Relaxed surfaces of CsInSb4 (Pnma)

Miller indices refer to the conventional cell with roughly a = 10.8 Å, b = 4.3 Å, c = 19.4 Å. A slab's termination, or an adsorbate's site, needn't be the most stable one. Unless it was free, the lattice is the bulk crystal's, which may come from another functional.

A (001) slab (8 Cs, 8 In and 32 Sb atoms), relaxed in r2SCAN+rVV10 with the first 24 atoms held:
48
Lattice="8.6365 0 0 0 11.0908 0 0 0 35.3163" pbc="T T F"
Sb 1.08 6.575 13.732
Sb 5.398 6.575 13.732
Sb 3.239 4.698 14.129
Sb 7.557 4.698 14.129
Sb 3.239 10.243 14.237
Sb 7.557 10.243 14.237
Sb 1.08 1.03 14.634
Sb 5.398 1.03 14.634
In 1.08 7.527 16.397
In 5.398 7.527 16.397
Sb 3.239 9.27 16.903
Sb 7.557 9.27 16.903
Cs 3.239 2.027 17.658
Cs 7.557 2.027 17.658
Sb 1.08 5.195 18.035
Sb 5.398 5.195 18.035
Sb 3.239 5.895 19.799
Sb 7.557 5.895 19.799
Cs 1.08 9.064 20.176
Cs 5.398 9.064 20.176
Sb 1.08 1.821 20.931
Sb 5.398 1.821 20.931
In 3.239 3.564 21.437
In 7.557 3.564 21.437
Cs 5.398 2.962 8.271
Sb 3.249 10.892 8.545
Sb 7.546 10.892 8.545
Sb 1.08 10.739 10.363
Sb 5.398 10.702 10.401
Cs 3.22 7.6 10.768
Cs 7.576 7.6 10.768
Sb 3.233 3.74 11.452
Sb 7.563 3.74 11.452
In 1.08 2.007 11.945
In 5.398 2.001 11.985
Sb 3.247 10.221 23.184
Sb 7.549 10.221 23.184
Sb 1.08 0.997 23.63
Sb 5.398 1.019 23.639
Sb 1.08 6.194 23.754
Sb 5.398 6.279 23.768
Sb 3.29 4.331 24.166
Sb 7.506 4.331 24.166
In 3.27 8.639 25.463
In 7.526 8.639 25.463
Sb 1.08 7.239 26.455
Sb 5.398 7.191 26.508
Cs 1.08 3.369 26.988

A (103) slab (8 Cs, 8 In and 32 Sb atoms), relaxed in r2SCAN+rVV10 with the first 18 atoms held:
48
Lattice="4.3183 0 0 0 38.2835 0 0 0 27.1688" pbc="T T F"
Cs 1.08 32.325 11.488
Sb 3.239 20.773 11.747
Sb 3.239 9.371 11.781
In 3.239 6.534 12.051
Sb 1.08 22.602 12.331
Sb 1.08 3.105 12.585
Sb 1.08 36.042 12.735
In 3.239 37.808 13.157
Cs 3.239 16.707 13.493
Cs 1.08 11.938 13.676
In 1.08 29.12 14.011
Sb 3.239 30.886 14.434
Sb 3.239 25.539 14.583
Sb 3.239 6.043 14.838
In 1.08 22.11 15.117
Sb 1.08 7.871 15.422
Sb 1.08 19.274 15.387
Cs 3.239 34.603 15.681
Cs 1.08 1.986 8.427
Sb 3.239 21.273 8.899
Sb 3.239 15.66 8.967
In 1.08 19.521 9.014
Sb 3.239 34.886 9.08
In 1.08 12.256 9.75
Sb 1.08 9.391 9.867
Sb 3.239 29.167 9.893
Sb 1.08 36.543 9.92
Sb 1.08 17.054 10.296
Cs 3.239 25.094 10.262
Sb 1.08 5.275 10.734
Sb 3.239 13.64 10.944
Sb 1.08 28.054 11.349
Sb 3.239 1.668 11.361
Sb 3.239 0.59 15.82
Sb 1.08 26.976 15.808
Sb 1.08 15.004 16.225
Sb 3.239 23.37 16.435
Cs 1.08 3.551 16.906
Sb 3.239 11.59 16.873
Sb 3.239 30.385 17.249
Sb 3.239 19.254 17.302
Sb 1.08 37.761 17.276
In 3.239 16.389 17.419
Sb 1.08 32.042 18.089
In 3.239 9.124 18.155
Sb 1.08 12.985 18.202
Sb 1.08 7.372 18.27
Cs 3.239 26.659 18.742

A (001) slab (4 Cs, 4 In and 16 Sb atoms), relaxed in r2SCAN+rVV10 with the first 12 atoms held:
24
Lattice="4.3183 0 0 0 11.0908 0 0 0 34.5611" pbc="T T F"
Sb 1.08 6.575 13.732
Sb 3.239 4.698 14.129
Sb 3.239 10.243 14.237
Sb 1.08 1.03 14.634
In 1.08 7.527 16.397
Sb 3.239 9.27 16.903
Cs 3.239 2.027 17.658
Sb 1.08 5.195 18.035
Sb 3.239 5.895 19.799
Cs 1.08 9.064 20.176
Sb 1.08 1.821 20.931
In 3.239 3.564 21.437
Cs 1.08 2.887 8.363
Sb 3.239 10.834 8.489
Sb 1.08 10.673 10.375
Cs 3.239 7.624 10.791
Sb 3.239 3.728 11.458
In 1.08 1.95 11.962
Sb 3.239 10.208 23.156
Sb 1.08 0.97 23.62
Sb 1.08 6.193 23.666
Sb 3.239 4.338 24.186
In 3.239 8.636 25.465
Sb 1.08 7.159 26.402
